Relaxed crystal structures

Ta2O5 (P-3c1), relaxed in r2SCAN+rVV10:
{"group": "P-3c1", "cell": {"a": 5.193, "c": 22.744}, "sites": [["Ta", "4d", "1/3", "2/3", -0.0038], ["O", "12g", 0.3457, 0.0001, 0.0454], ["Ta", "4c", 0, 0, 0.113], ["O", "12g", 0.2813, 0.337, 0.1486], ["Ta", "4d", "1/3", "2/3", 0.2055], ["O", "6f", 0.3863, 0, 0.25]]}

Ta3C2O2 (R-3m), relaxed in r2SCAN+rVV10:
{"group": "R-3m", "cell": {"a": 3.135, "c": 28.111}, "sites": [["Ta", "3a", 0, 0, 0], ["C", "6c", 0, 0, 0.38], ["Ta", "6c", 0, 0, 0.7564], ["O", "6c", 0, 0, 0.127]]}

Ta3C2O2 (P-3m1), relaxed in r2SCAN+rVV10:
{"group": "P-3m1", "cell": {"a": 3.061, "c": 9.875}, "sites": [["Ta", "1a", 0, 0, 0], ["C", "2d", "1/3", "2/3", 0.1303], ["Ta", "2d", "2/3", "1/3", 0.2673], ["O", "2d", "1/3", "2/3", 0.3821]]}
